Relaxed structures from a DFT study of an O vacancy holding one H in amorphous Ga-Zn oxide (Ga:Zn = 5:1)

They can include metastable forms and reference structures, such as a clean host or a free molecule. Learned potentials proposed many of the starting structures, and made any amorphous part.

A periodic cell (Ga60O102Zn12), relaxed in r2SCAN:
174
Lattice="12.8936 0 0 0 12.8936 0 0 0 12.8936" pbc="T T T"
O 9.317 1.075 0.131
O 0.482 4.906 0.104
O 3.947 11.69 0.061
Ga 7.483 1.308 0.173
O 11.901 2.392 0.184
O 2.108 2.857 0.249
O 3.595 5.582 0.176
O 0.179 7.514 0.408
Zn 7.246 7.63 0.356
O 1.124 12.888 0.425
Ga 5.362 5.15 0.573
Ga 12.286 9.36 0.591
O 3.228 8.648 0.659
Ga 2.215 4.603 0.811
Zn 10.119 12.28 0.76
O 11.595 11.085 0.914
O 7.966 9.392 1.201
O 11.101 5.779 1.306
O 10.685 8.371 1.254
Ga 5.023 12.541 1.288
O 8.57 4.027 1.357
O 5.981 6.72 1.408
Zn 2.225 1.3 1.47
O 0.838 10.076 1.613
O 5.571 3.803 1.697
Ga 12.826 6.335 1.834
Ga 0.201 11.881 1.77
O 7.254 1.436 1.997
Ga 12.065 2.141 1.994
Ga 2.424 9.321 2.131
O 11.57 0.383 2.247
O 3.885 0.702 2.291
Ga 7.178 3.272 2.328
Ga 9.983 4.695 2.293
O 1.504 5.372 2.348
O 6.184 11.725 2.401
O 9.142 11.961 2.461
O 0.877 2.161 2.736
Ga 8.441 10.268 2.786
O 11.167 3.429 2.945
Ga 10.421 7.612 2.973
O 3.505 10.451 3.084
Ga 5.773 6.865 3.175
Ga 7.577 0.046 3.306
O 2.04 8 3.329
O 12.226 7.327 3.401
Zn 5.365 10.272 3.405
O 9.5 6.046 3.495
O 1.095 12.335 3.451
Ga 2.506 6.257 3.595
O 4.249 5.928 3.821
O 6.094 8.564 3.811
O 9.47 9.036 3.764
Ga 10.566 12.873 3.753
Ga 4.462 0.709 4.03
O 7.512 3.556 4.1
O 9.118 1.03 4.2
Ga 0.794 1.063 4.248
O 7.655 11.167 4.329
O 6.274 0.761 4.481
Zn 2.34 11.041 4.526
O 4.416 2.481 4.614
Ga 0.625 8.031 4.638
Zn 11.835 3.227 4.747
O 6.605 6.188 4.673
O 0.683 9.903 4.774
O 11.948 1.228 4.939
Zn 8.336 5.252 4.938
O 1.366 6.288 5.006
O 10.882 11.603 4.994
Ga 6.284 2.592 5.147
O 3.645 12.444 5.219
Ga 4.876 5.498 5.583
Ga 6.512 8.005 5.612
Ga 9.385 9.214 5.609
O 1.751 1.896 5.671
Ga 9.219 2.147 5.656
Ga 12.145 10.514 5.695
O 10.171 3.733 5.755
Ga 3.452 2.813 6.138
Ga 7.274 11.32 6.12
O 12.761 4.132 6.185
O 3.128 4.617 6.18
O 8.281 7.856 6.213
O 11.112 8.998 6.152
O 6.116 9.836 6.185
O 5.629 4 6.354
Ga 1.38 5.197 6.439
O 3.136 9.772 6.444
O 7.582 2.38 6.468
O 5.102 7.091 6.536
O 0.539 8.01 6.636
Zn 11.3 0.152 6.695
O 8.882 10.587 6.752
O 8.212 5.247 6.922
Ga 3.759 12.764 7.04
O 9.696 1.086 7.134
Ga 11.189 4.588 7.081
O 10.775 6.4 7.187
O 12.392 11.461 7.257
O 6.932 12.661 7.31
Ga 1.19 1.536 7.403
O 4.041 1.654 7.447
Ga 2.006 8.764 7.42
Ga 4.716 9.882 7.373
Ga 11.817 7.901 7.509
Ga 6.926 4.206 7.711
O 1.994 12.755 7.68
Ga 8.964 6.704 7.764
Ga 8.03 1.201 7.962
O 12.388 1.277 8.027
O 2.882 7.325 8.132
O 4.67 11.578 8.071
O 0.979 5.501 8.186
Ga 4.737 6.984 8.408
O 1.856 2.821 8.538
Ga 8.809 10.016 8.492
Ga 0.847 11.576 8.485
O 5.261 8.716 8.735
O 5.969 5.537 8.769
O 9.18 8.268 8.806
O 7.372 2.826 8.892
O 11.507 4.196 8.885
O 1.507 9.898 8.851
Ga 6.298 12.097 9.102
Ga 0.512 3.937 9.246
O 12.102 8.443 9.199
O 7.216 10.429 9.186
Zn 3.513 1.941 9.456
O 9.001 5.822 9.531
Ga 2.11 6.29 9.495
O 8.05 0.22 9.619
O 10.143 10.82 9.58
Ga 12.299 1.017 9.834
O 5.459 0.777 9.864
O 0.429 12.388 10.149
Ga 10.48 5.005 10.225
O 3.89 6.228 10.165
O 4.753 3.245 10.305
Ga 5.93 9.476 10.349
Ga 6.374 2.298 10.35
Ga 5.217 4.983 10.395
Ga 11.027 9.333 10.352
Ga 9.422 12.309 10.499
O 0.051 2.58 10.591
O 1.197 5.025 10.617
Zn 8.548 7.371 10.611
Ga 1.049 9.302 10.567
O 10.694 0.802 10.688
O 5.447 11.234 10.669
O 3.019 0.559 10.938
O 1.582 7.546 10.883
O 11.388 6.283 11.316
O 9.875 3.791 11.45
O 4.555 8.761 11.388
Ga 4.686 12.734 11.381
O 7.281 8.704 11.473
O 2.119 10.55 11.451
O 9.894 8.635 11.629
O 12.42 9.622 11.559
Ga 1.691 12.359 11.632
Ga 0.31 6.346 11.756
O 7.31 2.678 11.867
O 6.262 5.331 11.864
Ga 10.363 2.145 12.004
Zn 3.518 7.266 12.045
O 8.974 11.507 12.097
Ga 0.493 3.156 12.261
Zn 8.156 4.493 12.304
Ga 8.582 9.78 12.382
Ga 3.645 9.994 12.367
O 8.687 6.456 12.551
O 5.889 0.438 12.727
Ga 10.434 7.007 12.835

A periodic cell (Ga60HO101Zn12, charge +1), relaxed in r2SCAN:
174
Lattice="12.8936 0 0 0 12.8936 0 0 0 12.8936" pbc="T T T"
O 3.883 11.66 0.022
O 9.313 1.044 0.14
O 0.495 4.997 0.096
O 3.649 5.575 0.139
Ga 7.467 1.258 0.174
O 11.864 2.418 0.199
O 2.055 2.88 0.263
O 12.853 7.578 0.355
Zn 7.291 7.663 0.443
O 1.135 12.858 0.428
Ga 5.409 5.162 0.586
O 3.04 8.618 0.622
O 11.687 11.012 0.715
Zn 10.142 12.226 0.735
Ga 2.254 4.629 0.764
Ga 12.175 9.263 1.015
O 7.978 9.402 1.186
O 11.097 5.744 1.333
Ga 4.959 12.49 1.275
O 8.572 4.017 1.371
O 6 6.729 1.443
O 10.556 8.342 1.401
Zn 2.209 1.308 1.471
O 5.588 3.808 1.706
Ga 12.834 6.288 1.786
Ga 0.225 11.86 1.767
O 0.758 10.007 1.878
O 7.265 1.414 1.997
Ga 12.045 2.056 1.991
O 11.576 0.273 2.206
Ga 2.439 9.285 2.19
O 3.862 0.693 2.282
Ga 7.182 3.242 2.334
Ga 10.001 4.625 2.317
O 1.559 5.429 2.284
O 6.148 11.723 2.388
O 9.146 11.894 2.411
O 0.842 2.112 2.752
Ga 8.477 10.208 2.806
O 11.147 3.327 2.963
Ga 10.4 7.513 3.085
O 3.537 10.455 3.053
Ga 5.807 6.849 3.22
Ga 7.56 0.001 3.272
O 12.269 7.384 3.334
O 2.154 7.978 3.432
Zn 5.4 10.257 3.414
O 1.116 12.301 3.459
O 9.559 5.932 3.579
Ga 2.538 6.2 3.623
Ga 10.565 12.764 3.744
O 9.365 8.9 3.823
O 4.288 5.895 3.858
O 6.11 8.551 3.851
Ga 4.471 0.696 4.013
O 7.529 3.507 4.111
O 9.126 0.933 4.196
Ga 0.81 1.012 4.268
O 7.636 11.142 4.297
O 6.28 0.735 4.477
Zn 2.387 11.018 4.537
O 4.43 2.471 4.611
Ga 0.67 7.995 4.633
O 6.665 6.195 4.718
O 10.862 11.26 4.677
Zn 11.837 3.146 4.76
O 11.929 1.097 4.942
O 1.268 6.151 4.916
O 0.777 9.866 4.882
Zn 8.351 5.165 4.987
Ga 6.283 2.563 5.161
O 3.653 12.444 5.214
Ga 9.194 2.09 5.62
Ga 4.901 5.499 5.623
Ga 9.454 9.249 5.632
O 1.743 1.905 5.665
O 10.16 3.671 5.74
Ga 6.561 8.003 5.653
Ga 12.171 10.516 5.656
Ga 3.462 2.818 6.125
Ga 7.283 11.338 6.092
O 12.749 4.048 6.212
O 3.13 4.62 6.187
O 11.177 8.975 6.183
O 6.165 9.832 6.223
O 5.648 3.993 6.372
Ga 1.357 5.159 6.421
O 8.316 7.924 6.361
O 3.205 9.769 6.438
O 7.585 2.353 6.47
O 5.136 7.093 6.567
O 0.628 7.894 6.6
O 8.926 10.651 6.717
Zn 11.355 0.271 6.783
O 8.246 5.24 6.966
Ga 3.767 12.759 7.035
O 9.692 1.07 7.123
Ga 11.163 4.526 7.073
O 10.79 6.355 7.156
O 12.363 11.542 7.179
O 6.939 12.656 7.307
Ga 1.235 1.568 7.419
O 4.026 1.655 7.442
Ga 11.907 7.797 7.448
Ga 2.038 8.78 7.375
Ga 4.76 9.885 7.406
Ga 6.931 4.221 7.741
O 1.991 12.766 7.66
Ga 9.014 6.732 7.771
Ga 8.031 1.199 7.969
O 12.428 1.353 8.066
O 2.895 7.351 8.145
O 4.672 11.587 8.084
O 0.968 5.502 8.167
Ga 4.743 6.994 8.43
Ga 8.798 10.073 8.443
Ga 0.813 11.613 8.442
O 1.879 2.844 8.567
O 5.965 5.541 8.799
O 5.257 8.719 8.79
O 1.442 9.92 8.765
O 7.381 2.829 8.904
O 11.489 4.187 8.885
O 9.377 8.364 8.868
Ga 6.308 12.098 9.1
Ga 0.51 3.948 9.242
O 12.173 8.304 9.17
O 7.211 10.409 9.158
Zn 3.53 1.945 9.462
O 9.008 5.885 9.528
Ga 2.094 6.319 9.477
O 10.166 10.826 9.533
O 8.066 0.202 9.612
O 5.463 0.785 9.863
Ga 12.313 1.053 9.866
Ga 10.825 9.119 10.068
O 0.416 12.403 10.128
Ga 10.462 4.987 10.216
O 3.875 6.247 10.19
O 4.756 3.25 10.331
Ga 6.376 2.303 10.363
Ga 5.202 4.99 10.422
Ga 0.87 9.312 10.448
Ga 5.949 9.484 10.39
Ga 9.455 12.297 10.481
O 0.04 2.624 10.615
O 1.195 5.051 10.603
O 10.696 0.816 10.687
Zn 8.476 7.279 10.708
O 5.485 11.244 10.665
O 3.012 0.536 10.919
O 1.51 7.595 10.853
H 12.37 9.76 11.124
O 11.361 6.255 11.304
O 9.839 3.787 11.44
O 1.975 10.501 11.441
Ga 4.682 12.723 11.37
O 7.358 8.703 11.462
O 4.602 8.786 11.485
Ga 1.683 12.344 11.614
Ga 0.281 6.373 11.684
O 10.076 8.671 11.7
O 7.308 2.65 11.889
O 6.297 5.342 11.865
Ga 10.323 2.14 12.009
Zn 3.547 7.264 12.031
O 9.006 11.494 12.075
Ga 0.444 3.206 12.289
Zn 8.152 4.474 12.337
Ga 8.667 9.764 12.382
Ga 3.518 9.966 12.351
O 8.716 6.479 12.589
O 5.855 0.411 12.74
Ga 10.481 7.01 12.868

A periodic cell (Ga60HO101Zn12, charge +1), relaxed in HSE06:
174
Lattice="12.8936 0 0 0 12.8936 0 0 0 12.8936" pbc="T T T"
O 3.905 11.656 0.018
O 9.311 1.043 0.115
O 0.498 5.003 0.094
Ga 7.471 1.264 0.167
O 11.866 2.425 0.196
O 3.646 5.58 0.169
O 2.048 2.893 0.263
O 12.854 7.582 0.362
O 1.144 12.851 0.42
Zn 7.296 7.67 0.458
Ga 5.407 5.163 0.599
O 3.042 8.633 0.61
O 11.684 11.015 0.722
Zn 10.135 12.23 0.738
Ga 2.245 4.635 0.772
Ga 12.173 9.269 1.01
O 7.998 9.408 1.195
O 11.102 5.75 1.338
Ga 4.97 12.495 1.269
O 8.576 4.021 1.378
O 10.568 8.337 1.404
Zn 2.211 1.311 1.463
O 6.006 6.726 1.454
O 5.601 3.809 1.708
Ga 12.831 6.303 1.795
Ga 0.222 11.866 1.755
O 0.754 10.014 1.866
O 7.281 1.416 1.988
Ga 12.044 2.064 1.987
O 11.576 0.285 2.203
Ga 2.427 9.283 2.174
O 3.869 0.69 2.276
Ga 7.189 3.24 2.335
Ga 10.004 4.632 2.317
O 1.545 5.425 2.293
O 6.146 11.724 2.388
O 9.147 11.899 2.419
O 0.84 2.112 2.745
Ga 8.487 10.216 2.817
O 11.152 3.338 2.955
O 3.525 10.437 3.047
Ga 10.405 7.515 3.089
Ga 5.792 6.854 3.226
Ga 7.562 0.005 3.271
O 12.266 7.376 3.349
O 2.13 7.973 3.403
Zn 5.388 10.252 3.399
O 1.105 12.314 3.445
O 9.56 5.937 3.575
Ga 2.53 6.207 3.619
Ga 10.565 12.777 3.739
O 9.377 8.907 3.829
O 4.276 5.907 3.863
O 6.093 8.549 3.86
Ga 4.474 0.699 4.005
O 7.521 3.512 4.109
O 9.129 0.942 4.194
Ga 0.801 1.019 4.259
O 7.634 11.146 4.296
O 6.278 0.745 4.459
Zn 2.368 11.038 4.502
O 4.433 2.464 4.614
Ga 0.674 8.004 4.638
O 6.649 6.198 4.718
O 10.876 11.294 4.688
Zn 11.828 3.155 4.759
O 11.931 1.114 4.934
O 1.297 6.181 4.94
O 0.768 9.87 4.879
Zn 8.334 5.173 4.985
Ga 6.285 2.564 5.158
O 3.648 12.45 5.202
Ga 9.195 2.087 5.626
Ga 4.893 5.492 5.622
Ga 9.447 9.213 5.644
O 1.733 1.896 5.666
Ga 6.547 7.994 5.658
Ga 12.163 10.514 5.656
O 10.165 3.661 5.758
Ga 3.449 2.802 6.112
Ga 7.29 11.32 6.092
O 12.747 4.08 6.197
O 3.128 4.602 6.175
O 11.173 8.972 6.181
O 6.173 9.818 6.234
O 5.654 3.994 6.367
Ga 1.366 5.158 6.421
O 8.307 7.902 6.359
O 7.582 2.339 6.462
O 3.213 9.753 6.466
O 5.132 7.077 6.575
O 0.625 7.913 6.609
O 8.921 10.62 6.715
Zn 11.36 0.272 6.773
O 8.241 5.237 6.972
Ga 3.755 12.748 7.023
O 9.691 1.065 7.12
Ga 11.169 4.536 7.072
O 10.79 6.361 7.167
O 12.362 11.535 7.179
O 6.958 12.64 7.302
Ga 1.245 1.552 7.425
O 3.995 1.643 7.433
Ga 2.041 8.774 7.395
Ga 4.769 9.879 7.415
Ga 11.905 7.806 7.451
Ga 6.924 4.223 7.741
O 1.986 12.747 7.654
Ga 9.014 6.723 7.778
Ga 8.034 1.191 7.962
O 12.438 1.338 8.065
O 4.686 11.591 8.06
O 0.999 5.487 8.17
O 2.898 7.351 8.17
Ga 4.743 6.992 8.437
Ga 8.79 10.074 8.446
Ga 0.805 11.608 8.442
O 1.867 2.828 8.577
O 5.953 5.536 8.805
O 5.265 8.712 8.795
O 1.426 9.916 8.772
O 7.377 2.824 8.889
O 11.498 4.201 8.882
O 9.36 8.365 8.869
Ga 6.307 12.098 9.09
Ga 0.513 3.947 9.242
O 12.155 8.31 9.171
O 7.207 10.412 9.16
Zn 3.532 1.947 9.465
O 9.018 5.892 9.533
Ga 2.096 6.314 9.492
O 10.154 10.822 9.534
O 8.074 0.199 9.604
O 5.476 0.78 9.864
Ga 12.319 1.055 9.864
Ga 10.809 9.119 10.063
O 0.428 12.412 10.124
Ga 10.464 4.986 10.217
O 3.871 6.237 10.206
O 4.767 3.248 10.321
Ga 6.383 2.3 10.351
Ga 5.2 4.986 10.429
Ga 5.953 9.487 10.393
Ga 0.874 9.313 10.456
Ga 9.456 12.3 10.481
O 0.034 2.626 10.617
O 1.178 5.053 10.604
O 5.468 11.241 10.646
O 10.705 0.812 10.683
Zn 8.49 7.289 10.72
O 3.025 0.532 10.925
O 1.494 7.591 10.852
H 12.376 9.764 11.139
O 11.356 6.249 11.315
O 9.841 3.779 11.43
O 1.987 10.504 11.434
Ga 4.694 12.721 11.367
O 7.36 8.716 11.47
O 4.613 8.788 11.49
Ga 1.693 12.343 11.606
Ga 0.273 6.376 11.688
O 10.075 8.673 11.698
O 7.305 2.646 11.879
O 6.286 5.327 11.875
Ga 10.333 2.137 12
Zn 3.559 7.265 12.041
O 9.019 11.488 12.07
Ga 0.443 3.217 12.285
Zn 8.154 4.468 12.34
Ga 3.529 9.972 12.341
Ga 8.669 9.766 12.386
O 8.716 6.486 12.595
O 5.87 0.403 12.736
Ga 10.48 7.007 12.875

A periodic cell (Ga60O102Zn12), relaxed in HSE06:
174
Lattice="12.8936 0 0 0 12.8936 0 0 0 12.8936" pbc="T T T"
O 9.317 1.071 0.111
O 0.487 4.909 0.095
O 3.974 11.685 0.059
Ga 7.489 1.314 0.168
O 11.903 2.392 0.184
O 3.596 5.586 0.193
O 2.101 2.87 0.252
O 0.173 7.517 0.405
Zn 7.255 7.638 0.37
O 1.138 12.883 0.422
Ga 5.363 5.154 0.579
Ga 12.282 9.367 0.59
O 3.225 8.659 0.652
Ga 2.208 4.613 0.811
Zn 10.113 12.281 0.767
O 11.6 11.092 0.911
O 7.983 9.401 1.208
O 11.108 5.788 1.312
O 10.695 8.367 1.256
Ga 5.035 12.549 1.285
O 8.574 4.034 1.363
O 5.985 6.72 1.415
Zn 2.228 1.309 1.467
O 0.832 10.079 1.608
O 5.586 3.807 1.695
Ga 12.824 6.358 1.84
Ga 0.203 11.885 1.758
O 7.272 1.44 1.99
Ga 12.061 2.144 1.994
Ga 2.413 9.317 2.12
O 11.568 0.389 2.25
O 3.891 0.7 2.287
Ga 7.185 3.273 2.327
Ga 9.987 4.703 2.291
O 1.494 5.383 2.344
O 6.182 11.728 2.401
O 9.144 11.964 2.472
O 0.871 2.161 2.732
Ga 8.45 10.274 2.796
O 11.165 3.434 2.936
Ga 10.422 7.616 2.974
O 3.492 10.433 3.08
Ga 5.753 6.871 3.176
Ga 7.58 0.05 3.307
O 2.017 7.998 3.311
O 12.222 7.333 3.409
Zn 5.355 10.271 3.391
O 1.083 12.347 3.441
O 9.503 6.051 3.49
Ga 2.494 6.264 3.593
O 4.234 5.941 3.824
O 6.07 8.562 3.819
O 9.472 9.036 3.767
Ga 10.572 12.89 3.761
Ga 4.466 0.711 4.024
O 7.504 3.561 4.098
O 9.119 1.034 4.207
Ga 0.785 1.07 4.242
O 7.649 11.168 4.328
O 6.273 0.772 4.464
Zn 2.324 11.06 4.496
O 4.417 2.474 4.616
Ga 0.625 8.042 4.642
Zn 11.823 3.238 4.744
O 6.583 6.189 4.668
O 0.675 9.909 4.786
O 11.946 1.242 4.927
Zn 8.316 5.266 4.934
O 1.382 6.313 5.019
O 10.901 11.631 5.006
Ga 6.285 2.594 5.143
O 3.642 12.45 5.208
Ga 4.868 5.494 5.579
Ga 6.498 7.998 5.613
Ga 9.379 9.179 5.613
O 1.74 1.885 5.674
Ga 9.216 2.147 5.664
Ga 12.136 10.513 5.706
O 10.175 3.723 5.772
Ga 3.44 2.802 6.125
O 11.11 8.993 6.148
Ga 7.283 11.3 6.121
O 12.755 4.163 6.167
O 3.122 4.602 6.159
O 8.271 7.832 6.196
O 6.122 9.823 6.198
O 5.627 3.999 6.348
Ga 1.385 5.198 6.432
O 7.576 2.369 6.461
O 5.099 7.077 6.542
O 3.141 9.764 6.479
O 0.536 8.02 6.644
Zn 11.297 0.151 6.695
O 8.879 10.553 6.75
O 8.201 5.242 6.925
Ga 3.749 12.753 7.029
O 9.695 1.091 7.136
Ga 11.194 4.594 7.079
O 10.768 6.4 7.191
O 12.386 11.452 7.268
O 6.953 12.646 7.306
Ga 1.202 1.52 7.411
O 4.011 1.643 7.438
Ga 2.003 8.761 7.437
Ga 4.724 9.877 7.386
Ga 11.812 7.899 7.505
Ga 6.915 4.205 7.708
O 1.99 12.735 7.676
Ga 8.959 6.688 7.771
Ga 8.031 1.195 7.958
O 12.4 1.261 8.031
O 4.684 11.584 8.05
O 1.012 5.483 8.182
O 2.885 7.332 8.155
Ga 4.738 6.984 8.412
O 1.846 2.804 8.55
Ga 8.8 10.006 8.495
Ga 0.839 11.572 8.49
O 5.266 8.711 8.744
O 5.958 5.53 8.771
O 9.124 8.254 8.801
O 7.367 2.821 8.877
O 11.521 4.208 8.881
O 1.478 9.89 8.863
Ga 6.3 12.097 9.093
Ga 0.518 3.938 9.246
O 12.064 8.43 9.196
O 7.214 10.435 9.188
Zn 3.519 1.943 9.458
O 9.014 5.817 9.535
Ga 2.113 6.288 9.502
O 8.06 0.218 9.612
O 10.131 10.809 9.582
Ga 12.308 1.021 9.836
O 5.475 0.774 9.866
Ga 10.486 4.999 10.225
O 3.888 6.221 10.173
O 0.445 12.4 10.151
Ga 6.382 2.298 10.341
O 4.766 3.243 10.297
Ga 5.216 4.98 10.399
Ga 11.034 9.342 10.358
Ga 5.937 9.479 10.353
Ga 9.425 12.308 10.497
O 0.048 2.585 10.595
O 1.185 5.035 10.611
Zn 8.559 7.374 10.615
Ga 1.065 9.306 10.587
O 10.704 0.795 10.684
O 5.434 11.232 10.652
O 3.036 0.557 10.945
O 1.576 7.545 10.885
O 11.385 6.275 11.324
O 9.882 3.78 11.442
O 4.571 8.764 11.399
Ga 4.702 12.733 11.38
O 7.288 8.716 11.482
O 2.133 10.556 11.453
O 9.903 8.64 11.631
O 12.428 9.626 11.557
Ga 1.706 12.363 11.629
Ga 0.303 6.348 11.756
O 7.312 2.674 11.858
O 6.254 5.318 11.869
Ga 10.372 2.139 11.996
Zn 3.522 7.269 12.046
O 8.991 11.499 12.092
Ga 0.49 3.161 12.263
Zn 8.163 4.49 12.306
Ga 8.589 9.78 12.384
Ga 3.66 9.998 12.365
O 8.692 6.464 12.553
O 5.904 0.434 12.725
Ga 10.438 7.006 12.837

A periodic cell (Ga60HO101Zn12, net moment 1 μB), relaxed in r2SCAN:
174
Lattice="12.8936 0 0 0 12.8936 0 0 0 12.8936" pbc="T T T"
O 3.891 11.692 0.026
O 9.303 1.089 0.145
O 0.491 4.863 0.118
Ga 7.462 1.305 0.159
O 11.885 2.368 0.188
O 3.59 5.598 0.191
O 2.123 2.832 0.253
Zn 7.26 7.671 0.328
O 1.113 12.889 0.438
O 0.211 7.438 0.489
Ga 5.364 5.177 0.573
O 3.143 8.663 0.633
Ga 12.304 9.295 0.742
Zn 10.13 12.282 0.742
Ga 2.232 4.58 0.816
O 11.63 11.078 0.815
O 8.02 9.405 1.166
O 8.538 4.053 1.341
O 11.095 5.744 1.33
O 10.69 8.341 1.299
Ga 4.988 12.517 1.262
O 6.007 6.744 1.395
Zn 2.214 1.292 1.491
O 5.551 3.825 1.696
O 0.794 10.057 1.77
Ga 0.193 11.88 1.774
Ga 12.827 6.249 1.883
O 7.238 1.441 1.984
Ga 12.043 2.115 1.999
O 11.566 0.345 2.24
Ga 2.427 9.306 2.159
O 3.873 0.683 2.287
Ga 7.155 3.277 2.313
Ga 9.957 4.668 2.3
O 1.516 5.301 2.378
O 6.174 11.722 2.361
O 9.149 11.95 2.442
O 0.851 2.151 2.741
Ga 8.459 10.254 2.772
O 11.132 3.392 2.953
Ga 10.417 7.57 3.012
O 3.518 10.439 3.09
Ga 5.785 6.865 3.166
Ga 7.562 0.037 3.274
O 2.051 7.968 3.338
O 12.224 7.289 3.428
Zn 5.387 10.279 3.404
O 9.49 6.014 3.514
O 1.098 12.336 3.458
Ga 2.509 6.222 3.607
O 4.26 5.926 3.815
O 6.105 8.563 3.802
O 9.471 9.018 3.763
Ga 10.555 12.851 3.753
Ga 4.455 0.697 4.023
O 7.502 3.549 4.086
O 9.106 1.01 4.189
Ga 0.786 1.055 4.259
O 7.627 11.156 4.294
O 6.267 0.746 4.467
Zn 2.342 11.032 4.529
O 4.411 2.472 4.602
Ga 0.635 8.015 4.643
O 6.604 6.188 4.672
Zn 11.825 3.212 4.754
O 0.694 9.889 4.797
O 11.93 1.205 4.938
Zn 8.322 5.234 4.952
O 1.359 6.263 5.007
O 10.87 11.558 4.964
Ga 6.276 2.584 5.134
O 3.63 12.446 5.216
Ga 9.21 2.126 5.645
Ga 4.878 5.506 5.58
Ga 6.51 8.01 5.605
Ga 9.387 9.216 5.605
O 1.739 1.903 5.67
Ga 12.146 10.506 5.698
O 10.16 3.71 5.764
Ga 3.449 2.816 6.125
Ga 7.255 11.332 6.089
O 12.756 4.113 6.194
O 3.124 4.617 6.173
O 8.279 7.856 6.2
O 11.109 8.995 6.169
O 6.106 9.841 6.179
O 5.62 3.998 6.342
O 7.572 2.372 6.449
Ga 1.374 5.187 6.45
O 3.14 9.771 6.433
O 5.103 7.098 6.536
O 0.543 7.992 6.63
Zn 11.287 0.153 6.707
O 8.861 10.598 6.718
O 8.187 5.249 6.931
Ga 3.731 12.771 7.036
O 9.674 1.069 7.13
Ga 11.181 4.564 7.09
O 10.754 6.373 7.137
O 12.373 11.473 7.253
O 6.912 12.663 7.293
Ga 1.176 1.557 7.405
O 4.026 1.66 7.438
Ga 1.999 8.779 7.412
Ga 4.712 9.889 7.376
Ga 11.817 7.85 7.481
Ga 6.891 4.223 7.715
O 1.969 12.77 7.684
Ga 8.96 6.707 7.752
Ga 7.999 1.211 7.946
O 12.369 1.307 8.019
O 2.878 7.339 8.132
O 4.645 11.588 8.064
O 0.974 5.516 8.191
Ga 4.728 7.006 8.409
O 1.849 2.836 8.542
Ga 8.771 10.032 8.458
Ga 0.822 11.588 8.493
O 5.929 5.544 8.771
O 9.159 8.29 8.771
O 5.252 8.733 8.751
O 1.481 9.905 8.831
O 7.34 2.839 8.877
O 11.516 4.204 8.898
Ga 6.265 12.115 9.086
O 12.055 8.286 9.216
O 7.194 10.454 9.173
Ga 0.525 3.964 9.266
Zn 3.504 1.957 9.448
O 9.035 5.852 9.526
Ga 2.083 6.348 9.506
O 10.104 10.896 9.496
O 8 0.26 9.616
O 5.419 0.801 9.849
Ga 12.274 1.058 9.825
Ga 10.495 5.022 10.236
O 3.871 6.274 10.198
Ga 11.129 9.489 10.242
O 0.392 12.424 10.151
Ga 6.354 2.311 10.344
O 4.734 3.266 10.315
Ga 5.186 5.007 10.407
Ga 5.941 9.499 10.365
Ga 0.848 9.336 10.536
Ga 9.392 12.354 10.466
O 0.054 2.6 10.601
O 1.224 5.057 10.627
Zn 8.658 7.444 10.589
O 5.425 11.256 10.65
O 10.661 0.849 10.666
O 2.987 0.562 10.922
O 1.51 7.605 10.883
O 11.413 6.263 11.357
O 7.35 8.744 11.449
O 4.578 8.795 11.431
Ga 4.657 12.748 11.365
O 9.861 3.814 11.457
O 1.966 10.54 11.473
O 10.062 8.753 11.594
Ga 1.657 12.381 11.63
Ga 0.335 6.333 11.793
O 7.3 2.681 11.858
O 6.263 5.346 11.861
H 12.564 9.371 11.949
Ga 10.334 2.164 12.009
Zn 3.508 7.287 12.045
O 8.985 11.546 12.069
Ga 0.494 3.119 12.288
Zn 8.145 4.527 12.284
Ga 3.548 10 12.329
Ga 8.669 9.802 12.355
O 8.725 6.521 12.512
O 5.86 0.44 12.716
Ga 10.478 6.997 12.855
